Relaxed point defects in MgLiGeSe3 (P-31m)

Each is one defect in a periodic cell, named by the atoms that it adds and removes. Nearby atoms may have rearranged, and its site needn't be the most stable one. Unless it was free, the lattice is the bulk crystal's, which may come from another functional.

Se in place of one Li atom (Ge8Li7Mg8Se25, charge -3), loosely relaxed in r2SCAN:
48
Lattice="-6.6078 0 6.9595 -6.6078 0 -6.9595 0 -11.445 0" pbc="T T T"
Ge -6.626 -0.053 -5.864
Se -7.639 -5.695 -5.63
Se -7.725 -9.526 -5.311
Se -7.779 -2.036 -5.32
Li -9.695 -9.123 -3.568
Li -3.322 -9.503 -3.476
Li -6.828 -4.118 -3.546
Li -9.825 -1.942 -3.494
Li -3.316 -1.93 -3.477
Se -8.372 -6.894 -3.357
Ge -3.295 -5.704 -2.078
Se -5.441 -9.479 -1.77
Se -2.041 -7.816 -1.839
Se -5.697 -5.645 -1.8
Se -2.043 -3.598 -1.848
Se -2.261 -0.009 -1.809
Se -8.87 -11.431 -1.7
Se -5.464 -1.987 -1.747
Se -8.772 -3.753 -1.464
Ge -6.565 -11.435 -1.156
Se -8.811 -7.697 -1.12
Ge -9.93 -5.634 -0.413
Mg -3.277 -9.54 -0.069
Mg -3.316 -1.923 -0.059
Mg -13.135 -7.658 -0.017
Mg -6.476 -7.608 -0.042
Mg -6.544 -3.817 0.029
Mg -9.84 -1.929 0.081
Mg -9.958 -9.631 0.168
Ge -3.313 -5.701 0.518
Ge -6.547 -0.009 1.233
Se -4.406 -7.681 1.472
Se -4.349 -3.762 1.583
Se -4.24 -11.44 1.737
Se -10.94 -0.062 1.742
Se -7.706 -9.497 1.815
Se -11.133 -7.851 1.837
Se -7.693 -1.988 1.812
Se -7.438 -5.712 1.856
Se -11.18 -3.592 1.86
Ge -9.916 -5.722 2.174
Li -6.483 -7.623 3.429
Li -6.464 -3.872 3.457
Se -5.359 -9.476 5.203
Se -5.342 -2.007 5.161
Se -5.418 -5.749 5.337
Ge -6.551 -0.029 5.665
Mg -6.526 -3.804 6.843

Se in place of one Li atom (Ge8Li7Mg8Se25, charge -2, atomic moments summing to 0.7 μB), loosely relaxed in r2SCAN:
48
Lattice="-6.6078 0 6.9595 -6.6078 0 -6.9595 0 -11.445 0" pbc="T T T"
Ge -6.639 -0.031 -5.797
Se -7.752 -9.483 -5.299
Se -7.764 -2.042 -5.274
Se -7.855 -6.34 -3.743
Li -9.818 -1.943 -3.455
Li -3.344 -9.513 -3.426
Li -9.605 -9.221 -3.412
Li -3.292 -1.958 -3.407
Li -6.723 -4.052 -3.327
Ge -3.245 -5.764 -2.624
Se -2.142 -7.776 -1.821
Se -2.135 -3.74 -1.785
Se -8.869 -11.432 -1.677
Se -5.451 -9.49 -1.7
Se -5.459 -2.014 -1.691
Se -2.294 -0.03 -1.744
Se -8.755 -3.7 -1.454
Se -8.753 -7.736 -1.355
Se -5.433 -5.725 -1.424
Ge -6.574 -0.013 -1.112
Ge -9.881 -5.712 -0.78
Mg -13.118 -7.744 -0.094
Mg -13.081 -3.703 -0.114
Mg -3.329 -9.549 0.016
Mg -3.335 -1.952 0.027
Mg -6.54 -7.757 0.11
Mg -6.564 -3.736 0.147
Mg -9.884 -1.894 0.11
Mg -9.917 -9.561 0.151
Ge -3.591 -5.717 0.582
Se -1.041 -5.704 1.008
Ge -6.555 -0.026 1.281
Se -4.414 -7.759 1.702
Ge -9.942 -5.756 1.684
Se -4.403 -3.715 1.743
Se -11.149 -7.84 1.786
Se -7.49 -5.738 1.79
Se -11.165 -3.651 1.827
Se -10.955 -0.034 1.777
Se -4.256 -0.015 1.792
Se -7.74 -9.521 1.855
Se -7.751 -1.978 1.861
Li -6.528 -7.676 3.477
Li -6.534 -3.832 3.482
Se -5.386 -9.504 5.195
Se -5.445 -5.73 5.237
Se -5.374 -1.974 5.179
Ge -6.594 -0.021 5.731

Se in place of one Li atom (Ge8Li7Mg8Se25, charge -4, atomic moments summing to 0.7 μB), loosely relaxed in r2SCAN:
48
Lattice="-6.6078 0 6.9595 -6.6078 0 -6.9595 0 -11.445 0" pbc="T T T"
Ge -6.619 -0.061 -5.864
Se -7.628 -5.699 -5.635
Se -7.724 -9.55 -5.283
Se -7.794 -2.021 -5.299
Li -9.712 -9.155 -3.577
Li -6.822 -4.143 -3.552
Li -3.317 -9.485 -3.468
Li -3.326 -1.957 -3.479
Li -9.818 -1.931 -3.489
Se -8.378 -6.932 -3.359
Ge -3.293 -5.714 -2.048
Se -5.437 -9.458 -1.765
Se -1.981 -7.899 -1.783
Se -2.013 -3.54 -1.813
Se -2.273 -0.014 -1.813
Se -8.857 -11.425 -1.705
Se -5.757 -5.594 -1.72
Se -5.462 -1.982 -1.733
Se -8.787 -3.732 -1.48
Ge -6.554 -11.419 -1.162
Se -8.819 -7.696 -1.121
Ge -9.94 -5.619 -0.416
Mg -3.246 -9.539 -0.077
Mg -3.294 -1.932 -0.064
Mg -13.138 -7.681 -0.026
Mg -6.481 -7.546 -0.031
Mg -6.551 -3.822 0.062
Mg -9.87 -1.934 0.077
Mg -9.966 -9.637 0.155
Ge -3.311 -5.703 0.523
Ge -6.549 0 1.228
Se -4.395 -7.703 1.466
Se -4.321 -3.748 1.605
Se -4.245 -11.439 1.734
Se -10.929 -0.06 1.735
Se -7.712 -9.492 1.809
Se -11.161 -7.913 1.778
Se -7.381 -5.707 1.847
Se -11.234 -3.539 1.791
Se -7.698 -1.984 1.805
Ge -9.932 -5.726 2.159
Li -6.485 -7.62 3.442
Li -6.467 -3.877 3.466
Se -5.33 -1.992 5.132
Se -5.338 -9.5 5.182
Se -5.423 -5.75 5.319
Ge -6.558 -0.034 5.657
Mg -6.536 -3.791 6.83

Se in place of one Mg atom (Ge8Li8Mg7Se25, charge +2), relaxed in r2SCAN:
48
Lattice="-6.6078 0 6.9595 -6.6078 0 -6.9595 0 -11.445 0" pbc="T T T"
Ge -6.567 -0.02 -5.773
Se -7.727 -9.423 -5.265
Se -7.605 -5.739 -5.254
Se -7.764 -1.966 -5.181
Li -6.607 -7.636 -3.405
Li -6.486 -3.697 -3.422
Se -8.883 -11.417 -1.806
Se -5.435 -9.428 -1.768
Se -8.757 -7.727 -1.757
Se -5.589 -5.706 -1.753
Se -8.759 -3.738 -1.793
Se -2.127 -7.702 -1.708
Se -2.149 -3.699 -1.715
Se -5.434 -1.97 -1.71
Se -2.32 -0.015 -1.719
Ge -6.592 -11.419 -1.209
Ge -9.872 -5.73 -1.213
Ge -3.306 -5.672 -1.184
Mg -9.886 -1.906 -0.054
Mg -9.848 -9.57 -0.02
Mg -3.37 -9.571 0.002
Se -13.211 -7.615 -0.001
Mg -6.61 -7.617 -0.007
Mg -6.608 -3.785 -0.004
Mg -3.326 -1.903 0.045
Ge -6.619 -11.418 1.186
Ge -9.915 -5.667 1.169
Ge -3.351 -5.737 1.199
Se -7.779 -9.429 1.747
Se -11.09 -7.699 1.703
Se -4.462 -7.735 1.743
Se -7.636 -5.706 1.745
Se -11.071 -3.697 1.706
Se -7.773 -1.968 1.702
Se -10.89 -0.012 1.704
Se -4.325 -11.424 1.773
Se -4.459 -3.75 1.795
Li -6.618 -7.629 3.399
Li -6.725 -3.71 3.423
Li -9.911 -9.759 3.473
Li -3.318 -9.478 3.477
Li -9.907 -1.913 3.474
Li -3.303 -1.895 3.475
Se -5.61 -5.73 5.233
Se -5.453 -1.967 5.181
Se -5.49 -9.424 5.259
Ge -6.648 -0.023 5.765
Mg -6.609 -3.724 6.956

Se in place of one Mg atom (Ge8Li8Mg7Se25, charge -2), relaxed in r2SCAN:
48
Lattice="-6.6078 0 6.9595 -6.6078 0 -6.9595 0 -11.445 0" pbc="T T T"
Ge -6.598 -11.349 -5.701
Se -7.71 -1.956 -5.252
Se -7.593 -5.491 -5.023
Se -7.628 -9.569 -4.61
Li -6.454 -7.436 -3.675
Li -3.384 -9.529 -3.532
Li -9.915 -2.033 -3.474
Li -6.699 -3.664 -3.423
Se -8.732 -7.647 -1.756
Se -2.105 -3.707 -1.756
Se -5.41 -1.965 -1.764
Se -2.294 -0.049 -1.802
Se -5.449 -9.422 -1.704
Se -5.574 -5.688 -1.747
Se -8.737 -3.665 -1.666
Se -8.885 -0.031 -1.696
Ge -3.239 -5.731 -1.288
Ge -6.589 -11.444 -1.194
Ge -9.923 -5.679 -1.2
Mg -9.958 -9.457 -0.056
Mg -3.511 -9.692 0.037
Se -1.423 -8.394 -0.044
Mg -6.607 -7.572 0.012
Mg -13.181 -3.862 0.024
Mg -6.558 -3.809 -0.008
Mg -3.225 -1.962 -0.036
Mg -9.93 -1.908 0.028
Ge -3.146 -5.857 1.14
Ge -6.598 -11.443 1.191
Ge -9.896 -5.741 1.192
Se -4.382 -3.797 1.606
Se -10.872 -11.435 1.716
Se -7.727 -9.453 1.719
Se -10.991 -7.731 1.724
Se -7.578 -5.654 1.696
Se -7.715 -1.997 1.743
Se -4.284 -0.122 1.729
Se -4.511 -7.697 1.788
Se -11.038 -3.739 1.776
Li -3.336 -9.778 3.428
Li -6.427 -3.736 3.457
Li -9.82 -1.918 3.462
Li -6.373 -7.478 3.663
Se -8.789 -7.55 4.639
Se -5.285 -9.516 5.015
Se -5.552 -5.551 5.142
Se -5.484 -1.917 5.323
Ge -6.614 -11.274 5.786

Se in place of one Mg atom (Ge8Li8Mg7Se25, charge +1, atomic moments summing to 0.7 μB), relaxed in r2SCAN:
48
Lattice="-6.6078 0 6.9595 -6.6078 0 -6.9595 0 -11.445 0" pbc="T T T"
Mg -6.645 -3.778 -6.879
Ge -6.578 -11.419 -5.854
Se -7.73 -9.391 -5.306
Se -7.758 -1.908 -5.199
Se -7.697 -5.519 -4.976
Li -6.624 -7.572 -3.446
Li -6.567 -3.675 -3.401
Se -8.865 -11.437 -1.821
Se -5.433 -9.432 -1.779
Se -8.754 -7.719 -1.752
Se -2.299 -0.015 -1.758
Se -2.113 -7.694 -1.696
Se -5.56 -5.714 -1.709
Se -8.778 -3.719 -1.736
Se -2.137 -3.71 -1.685
Se -5.427 -1.985 -1.719
Ge -6.584 -11.433 -1.224
Ge -9.882 -5.732 -1.187
Ge -3.28 -5.675 -1.095
Mg -9.908 -9.575 -0.088
Mg -3.34 -9.551 -0.019
Mg -6.594 -7.615 -0.001
Mg -6.618 -3.793 0.01
Mg -9.913 -1.909 -0.035
Mg -3.311 -1.898 0.028
Ge -6.615 -11.415 1.171
Ge -9.924 -5.683 1.197
Ge -3.325 -5.685 1.302
Se -10.904 -11.443 1.675
Se -4.309 -11.436 1.72
Se -7.786 -9.429 1.705
Se -11.107 -7.71 1.685
Se -7.786 -1.954 1.708
Se -4.45 -7.716 1.757
Se -7.639 -5.717 1.766
Se -11.074 -3.712 1.752
Se -4.524 -3.711 1.781
Li -3.259 -9.533 3.417
Li -6.589 -7.686 3.425
Li -6.727 -3.721 3.437
Li -9.904 -9.741 3.452
Li -9.906 -1.907 3.481
Li -3.33 -1.911 3.474
Se -5.365 -9.618 4.996
Se -5.464 -2.066 5.218
Se -5.618 -5.742 5.259
Ge -6.595 -0.047 5.672
Se -6.602 -7.601 6.929

Se in place of one Mg atom (Ge8Li8Mg7Se25, charge -1, atomic moments summing to 0.6 μB), relaxed in r2SCAN:
48
Lattice="-6.6078 0 6.9595 -6.6078 0 -6.9595 0 -11.445 0" pbc="T T T"
Ge -6.54 -0.02 -5.705
Se -7.641 -5.66 -5.168
Se -7.706 -2.038 -5.249
Se -7.623 -9.661 -4.697
Li -6.466 -7.54 -3.586
Li -3.363 -9.532 -3.52
Li -6.621 -3.739 -3.455
Li -9.872 -1.976 -3.457
Se -2.187 -7.478 -2.302
Se -8.741 -7.68 -1.769
Se -5.618 -5.672 -1.781
Se -2.123 -3.666 -1.756
Se -2.261 -11.4 -1.7
Se -5.409 -9.416 -1.685
Se -8.731 -3.693 -1.717
Se -5.412 -1.951 -1.749
Se -8.877 -0.014 -1.696
Ge -3.307 -5.655 -1.297
Ge -6.579 -11.424 -1.18
Ge -9.926 -5.699 -1.22
Mg -9.954 -9.465 -0.02
Se -1.319 -8.216 -0.045
Mg -6.633 -7.589 -0.002
Mg -13.163 -3.89 -0.021
Mg -6.593 -3.782 -0.026
Mg -9.891 -1.927 0.02
Mg -3.241 -1.906 -0.021
Mg -3.449 -9.611 0.119
Ge -3.28 -5.761 1.131
Ge -6.597 -11.437 1.208
Ge -9.897 -5.75 1.176
Se -4.419 -3.731 1.639
Se -7.734 -9.446 1.737
Se -7.578 -5.656 1.675
Se -11.04 -3.751 1.746
Se -10.835 -0.023 1.74
Se -10.999 -7.721 1.761
Se -4.503 -7.688 1.768
Se -7.719 -1.996 1.751
Se -4.29 -0.067 1.768
Li -3.331 -9.688 3.49
Li -6.471 -3.777 3.453
Li -9.856 -1.893 3.473
Li -6.422 -7.495 3.557
Se -5.349 -9.508 5.103
Se -5.556 -5.606 5.115
Se -5.45 -1.975 5.273
Ge -6.551 -11.379 5.79

Se in place of one Ge atom (Ge7Li8Mg8Se25, charge -2), loosely relaxed in r2SCAN:
48
Lattice="-6.6078 0 6.9595 -6.6078 0 -6.9595 0 -11.445 0" pbc="T T T"
Se -7.592 -5.72 -5.273
Se -7.91 -2.194 -5.156
Se -7.914 -9.246 -5.148
Se -6.653 -11.439 -4.809
Li -6.665 -7.61 -3.498
Li -6.665 -3.828 -3.5
Se -5.467 -9.415 -1.756
Se -2.144 -7.724 -1.774
Se -5.587 -5.721 -1.754
Se -2.142 -3.715 -1.779
Se -5.474 -2.031 -1.758
Se -8.943 -0.003 -1.777
Se -2.318 -11.44 -1.661
Se -8.737 -7.679 -1.702
Se -8.739 -3.77 -1.703
Ge -6.623 0 -1.315
Ge -3.272 -5.72 -1.244
Ge -9.934 -5.726 -1.149
Mg -3.288 -9.594 -0.018
Mg -9.957 -9.527 -0.028
Mg -13.188 -7.697 -0.019
Mg -6.611 -7.622 -0.004
Mg -6.617 -3.82 -0.004
Mg -13.185 -3.747 -0.025
Mg -9.954 -1.921 -0.027
Mg -3.288 -1.846 -0.022
Ge -6.619 -11.444 1.101
Ge -3.284 -5.718 1.149
Ge -9.933 -5.724 1.243
Se -4.347 -11.443 1.74
Se -7.734 -9.429 1.686
Se -4.472 -7.692 1.686
Se -4.478 -3.747 1.682
Se -7.737 -2.012 1.69
Se -10.704 0.001 1.748
Se -11.063 -7.724 1.796
Se -7.623 -5.721 1.761
Se -11.061 -3.722 1.79
Li -9.846 -9.661 3.506
Li -3.373 -9.451 3.512
Li -6.543 -7.681 3.512
Li -6.538 -3.764 3.516
Li -3.362 -1.997 3.504
Li -9.848 -1.774 3.516
Se -5.41 -9.37 5.228
Se -5.608 -5.728 5.239
Se -5.396 -2.084 5.216
Ge -6.527 -0.011 6.214

Se in place of one Ge atom (Ge7Li8Mg8Se25, charge -1, atomic moments summing to 0.7 μB), relaxed in r2SCAN:
48
Lattice="-6.6078 0 6.9595 -6.6078 0 -6.9595 0 -11.445 0" pbc="T T T"
Se -7.906 -9.269 -5.234
Se -7.61 -5.723 -5.234
Se -7.911 -2.183 -5.224
Se -6.609 -0.002 -5.063
Li -6.669 -7.636 -3.508
Li -6.666 -3.808 -3.504
Se -5.469 -9.444 -1.766
Se -2.154 -7.712 -1.767
Se -5.603 -5.723 -1.75
Se -2.156 -3.732 -1.769
Se -5.47 -2.001 -1.764
Se -8.899 0 -1.792
Se -8.751 -7.696 -1.714
Se -8.755 -3.75 -1.716
Se -2.301 0.001 -1.64
Ge -9.927 -5.724 -1.156
Ge -3.297 -5.723 -1.224
Ge -6.615 0 -1.222
Mg -9.9 -9.525 -0.004
Mg -3.325 -9.55 -0.021
Mg -13.209 -7.647 -0.003
Mg -6.608 -7.618 -0.01
Mg -13.212 -3.797 0
Mg -6.614 -3.825 -0.011
Mg -9.899 -1.919 -0.003
Mg -3.322 -1.894 -0.018
Ge -6.608 -11.443 1.179
Ge -9.931 -5.722 1.239
Ge -3.3 -5.72 1.172
Se -10.644 -11.444 1.72
Se -7.714 -9.42 1.726
Se -4.48 -7.7 1.714
Se -4.487 -3.742 1.711
Se -7.716 -2.021 1.727
Se -4.327 -11.444 1.758
Se -11.067 -7.721 1.777
Se -7.624 -5.721 1.75
Se -11.068 -3.723 1.774
Li -9.845 -9.625 3.496
Li -3.34 -9.473 3.504
Li -6.566 -7.666 3.526
Li -6.564 -3.776 3.53
Li -3.342 -1.973 3.505
Li -9.848 -1.815 3.503
Se -5.606 -5.723 5.223
Se -5.43 -9.421 5.302
Se -5.431 -2.02 5.307
Ge -6.579 -11.442 6.103

Mg in place of one Li atom (Ge16Li15Mg17Se48, charge +1), relaxed in r2SCAN:
96
Lattice="-6.6078 -11.445 0 -13.2156 0 0 0 0 -13.919" pbc="T T T"
Mg -13.218 -3.822 -13.912
Ge -9.934 -5.737 -12.705
Ge -3.304 -5.703 -12.705
Ge -13.198 -0.014 -12.704
Ge -6.611 -0.003 -12.735
Se -14.374 -9.454 -12.192
Se -7.746 -9.445 -12.158
Se -11.074 -7.73 -12.169
Se -4.468 -7.706 -12.156
Se -14.223 -5.727 -12.161
Se -7.618 -5.745 -12.152
Se -11.067 -3.734 -12.169
Se -4.465 -3.715 -12.175
Se -14.364 -1.993 -12.162
Se -7.758 -1.997 -12.186
Se -10.901 -0.009 -12.167
Se -4.309 -0.003 -12.187
Li -16.474 -9.577 -10.436
Li -9.958 -9.58 -10.442
Li -13.222 -7.65 -10.439
Mg -6.614 -7.639 -10.439
Li -13.213 -3.819 -10.439
Li -6.607 -3.766 -10.438
Li -9.911 -1.915 -10.439
Li -3.317 -1.915 -10.439
Se -12.063 -9.465 -8.692
Se -5.477 -9.458 -8.727
Se -15.357 -7.742 -8.704
Se -8.747 -7.716 -8.718
Se -12.212 -5.732 -8.717
Se -5.603 -5.748 -8.724
Se -15.372 -3.746 -8.716
Se -8.759 -3.726 -8.709
Se -12.066 -2.005 -8.709
Se -5.458 -2.007 -8.686
Se -8.911 -0.008 -8.692
Se -2.317 -0.014 -8.71
Ge -16.501 -5.746 -8.174
Ge -9.916 -5.709 -8.171
Ge -0.02 -0.023 -8.174
Ge -6.61 -0.01 -8.142
Mg -13.207 -7.633 -6.957
Mg -13.218 -3.823 -6.966
Mg -9.924 -1.908 -6.957
Mg -3.307 -1.928 -6.957
Mg -9.924 -9.579 -6.948
Mg -16.489 -9.538 -6.948
Mg -6.611 -7.635 -6.907
Mg -6.634 -3.795 -6.947
Ge -6.61 -11.443 -5.779
Ge -9.908 -5.73 -5.776
Ge -3.31 -5.729 -5.78
Ge -6.609 -0.004 -5.752
Se -17.528 -11.441 -5.234
Se -7.773 -9.455 -5.231
Se -14.361 -9.446 -5.22
Se -17.666 -7.724 -5.227
Se -11.054 -7.721 -5.235
Se -14.225 -5.725 -5.23
Se -7.609 -5.718 -5.223
Se -11.067 -3.738 -5.236
Se -4.467 -3.74 -5.241
Se -14.363 -1.993 -5.231
Se -7.773 -1.99 -5.214
Se -4.306 -0.018 -5.213
Li -16.507 -9.547 -3.48
Li -9.92 -9.547 -3.479
Li -13.222 -7.633 -3.479
Li -6.614 -7.641 -3.48
Li -13.213 -3.819 -3.48
Li -6.606 -3.803 -3.479
Li -9.925 -1.922 -3.479
Li -3.303 -1.923 -3.48
Se -18.666 -9.465 -1.734
Se -12.077 -9.455 -1.745
Se -15.379 -7.729 -1.719
Se -8.765 -7.735 -1.727
Se -12.21 -5.729 -1.73
Se -5.611 -5.721 -1.735
Se -15.371 -3.747 -1.729
Se -8.757 -3.749 -1.724
Se -12.068 -2.003 -1.722
Se -5.442 -2 -1.739
Se -8.912 -0.022 -1.745
Se -2.298 0.001 -1.725
Ge -9.909 -5.736 -1.181
Ge -3.312 -5.735 -1.181
Ge -13.216 -0.005 -1.18
Ge -6.609 -0.01 -1.207
Mg -6.607 -7.635 -0.052
Mg -16.511 -9.578 -0.012
Mg -9.946 -9.537 -0.012
Mg -13.228 -7.632 -0.002
Mg -6.587 -3.795 -0.012
Mg -9.912 -1.926 -0.001
Mg -3.295 -1.908 -0.002

Li in place of one Mg atom (Ge16Li17Mg15Se48, charge -1), relaxed in r2SCAN:
96
Lattice="-6.6078 -11.445 0 -13.2156 0 0 0 0 -13.919" pbc="T T T"
Mg -16.577 -9.504 -13.917
Mg -9.862 -9.505 -13.917
Li -6.612 -7.627 -13.911
Mg -13.217 -3.813 -13.917
Mg -9.92 -1.908 -13.917
Ge -13.22 -11.442 -12.722
Ge -6.632 -11.423 -12.715
Ge -16.526 -5.745 -12.718
Ge -9.889 -5.715 -12.72
Se -17.539 -11.437 -12.181
Se -10.917 -11.443 -12.187
Se -14.372 -9.441 -12.195
Se -11.06 -7.702 -12.178
Se -14.216 -5.712 -12.185
Se -11.069 -3.723 -12.191
Se -4.455 -3.734 -12.19
Se -7.765 -1.99 -12.185
Se -1.156 -1.993 -12.184
Se -7.796 -9.467 -12.142
Se -17.638 -7.724 -12.132
Se -7.618 -5.681 -12.135
Li -9.898 -9.551 -10.465
Li -16.51 -9.513 -10.467
Li -13.226 -7.631 -10.471
Li -6.63 -7.635 -10.529
Li -13.212 -3.809 -10.472
Li -6.624 -3.814 -10.466
Li -9.924 -1.906 -10.471
Li -3.316 -1.913 -10.47
Se -15.52 -11.441 -8.699
Se -12.066 -9.455 -8.699
Se -5.464 -9.453 -8.705
Se -15.361 -7.72 -8.682
Se -8.758 -7.715 -8.697
Se -12.215 -5.722 -8.709
Se -5.607 -5.727 -8.703
Se -15.368 -3.734 -8.707
Se -8.771 -3.721 -8.691
Se -12.07 -2.002 -8.699
Se -5.465 -2.001 -8.69
Se -2.306 -0.013 -8.693
Ge -9.916 -5.722 -8.155
Ge -3.307 -5.722 -8.153
Ge -6.611 0 -8.157
Ge -0.002 -0.002 -8.154
Mg -16.532 -9.533 -6.958
Mg -9.907 -9.535 -6.961
Mg -13.22 -7.621 -6.959
Mg -6.61 -7.626 -6.959
Mg -13.219 -3.816 -6.959
Mg -6.611 -3.825 -6.958
Mg -9.921 -1.907 -6.959
Mg -3.303 -1.908 -6.96
Ge -13.22 -11.441 -5.764
Ge -6.616 -11.442 -5.763
Ge -9.916 -5.72 -5.764
Ge -3.306 -5.719 -5.762
Se -10.92 -11.435 -5.22
Se -14.376 -9.446 -5.227
Se -7.761 -9.44 -5.224
Se -11.075 -7.712 -5.229
Se -4.462 -7.708 -5.215
Se -14.221 -5.714 -5.21
Se -7.615 -5.723 -5.214
Se -11.071 -3.725 -5.221
Se -4.453 -3.712 -5.234
Se -7.757 -1.991 -5.219
Se -1.152 -1.992 -5.211
Se -10.919 -0.005 -5.227
Li -16.53 -9.55 -3.451
Li -9.916 -9.515 -3.45
Li -6.584 -3.815 -3.451
Li -13.226 -7.63 -3.447
Li -6.617 -7.631 -3.38
Li -13.211 -3.81 -3.445
Li -9.921 -1.912 -3.447
Li -3.311 -1.906 -3.446
Se -18.646 -9.474 -1.779
Se -8.799 -7.737 -1.775
Se -5.6 -5.687 -1.781
Se -8.9 -11.444 -1.734
Se -12.069 -9.452 -1.73
Se -15.377 -7.713 -1.729
Se -12.219 -5.72 -1.73
Se -15.366 -3.729 -1.732
Se -8.768 -3.743 -1.734
Se -12.066 -2 -1.723
Se -5.457 -2 -1.723
Se -8.914 -0.004 -1.731
Ge -19.808 -11.426 -1.194
Ge -9.908 -5.751 -1.199
Ge -3.329 -5.716 -1.197
Ge -6.611 -0.001 -1.194
Mg -13.219 -7.621 0.001
Mg -6.61 -3.879 0.001
Mg -3.303 -1.908 0.001

One Li vacancy (Ge16Li15Mg16Se48, charge -1), relaxed in r2SCAN:
95
Lattice="-6.6078 -11.445 0 -13.2156 0 0 0 0 -13.919" pbc="T T T"
Mg -16.528 -9.503 -13.903
Mg -9.881 -9.543 -13.903
Mg -13.201 -7.632 -13.916
Mg -6.628 -3.837 -13.904
Mg -9.908 -1.892 -13.916
Mg -3.31 -1.912 -13.916
Mg -6.605 -7.629 -13.834
Ge -13.213 -11.441 -12.709
Ge -6.623 -11.431 -12.736
Ge -16.514 -5.736 -12.731
Ge -9.894 -5.706 -12.733
Se -17.53 -11.44 -12.188
Se -10.912 -11.443 -12.168
Se -7.769 -9.454 -12.188
Se -14.365 -9.443 -12.176
Se -17.658 -7.71 -12.176
Se -11.053 -7.7 -12.186
Se -14.208 -5.717 -12.191
Se -7.61 -5.71 -12.178
Se -11.065 -3.714 -12.199
Se -4.45 -3.73 -12.193
Se -7.756 -1.987 -12.17
Se -1.152 -1.991 -12.193
Li -16.549 -9.497 -10.438
Li -9.863 -9.507 -10.432
Li -13.215 -7.622 -10.438
Li -6.599 -3.871 -10.442
Li -13.208 -3.808 -10.438
Li -9.918 -1.911 -10.438
Li -3.298 -1.913 -10.438
Se -18.661 -9.464 -8.693
Se -12.064 -9.454 -8.707
Se -15.366 -7.708 -8.682
Se -8.763 -7.721 -8.692
Se -12.216 -5.721 -8.685
Se -5.599 -5.713 -8.699
Se -15.363 -3.726 -8.682
Se -8.762 -3.743 -8.688
Se -12.052 -2.003 -8.677
Se -5.449 -1.999 -8.701
Se -8.905 -0.001 -8.708
Se -2.287 -0.001 -8.687
Ge -6.603 -0.003 -8.167
Ge -19.803 -11.44 -8.143
Ge -9.91 -5.744 -8.14
Ge -3.317 -5.712 -8.141
Mg -16.544 -9.542 -6.972
Mg -9.899 -9.503 -6.973
Mg -13.22 -7.632 -6.959
Mg -6.602 -7.628 -7.041
Mg -13.212 -3.813 -6.951
Mg -6.582 -3.838 -6.972
Mg -9.896 -1.912 -6.96
Mg -3.301 -1.894 -6.959
Ge -13.213 -11.438 -5.773
Ge -6.604 -11.439 -5.755
Ge -9.91 -5.716 -5.75
Ge -3.299 -5.715 -5.753
Se -10.914 -11.428 -5.22
Se -14.374 -9.449 -5.226
Se -7.749 -9.434 -5.226
Se -11.066 -7.709 -5.205
Se -4.459 -7.706 -5.221
Se -14.213 -5.721 -5.207
Se -7.605 -5.73 -5.22
Se -11.062 -3.717 -5.214
Se -4.449 -3.713 -5.21
Se -7.743 -1.991 -5.222
Se -1.15 -1.985 -5.21
Se -10.907 -0.002 -5.206
Li -16.525 -9.523 -3.478
Li -9.891 -9.524 -3.478
Li -13.216 -7.635 -3.478
Li -6.608 -7.63 -3.478
Li -13.209 -3.808 -3.479
Li -6.601 -3.826 -3.478
Li -9.906 -1.903 -3.479
Li -3.31 -1.904 -3.478
Se -8.764 -3.725 -1.753
Se -2.302 -0.006 -1.751
Se -15.511 -11.431 -1.737
Se -12.054 -9.46 -1.737
Se -5.463 -9.446 -1.737
Se -15.353 -7.719 -1.745
Se -8.744 -7.718 -1.729
Se -12.211 -5.723 -1.749
Se -5.603 -5.733 -1.736
Se -2.152 -3.728 -1.747
Se -12.055 -1.997 -1.742
Se -5.462 -2.002 -1.729
Ge -16.515 -5.724 -1.202
Ge -9.91 -5.724 -1.204
Ge -13.213 -0.002 -1.206
Ge -6.604 -0.001 -1.185
Mg -13.213 -3.812 -0.005
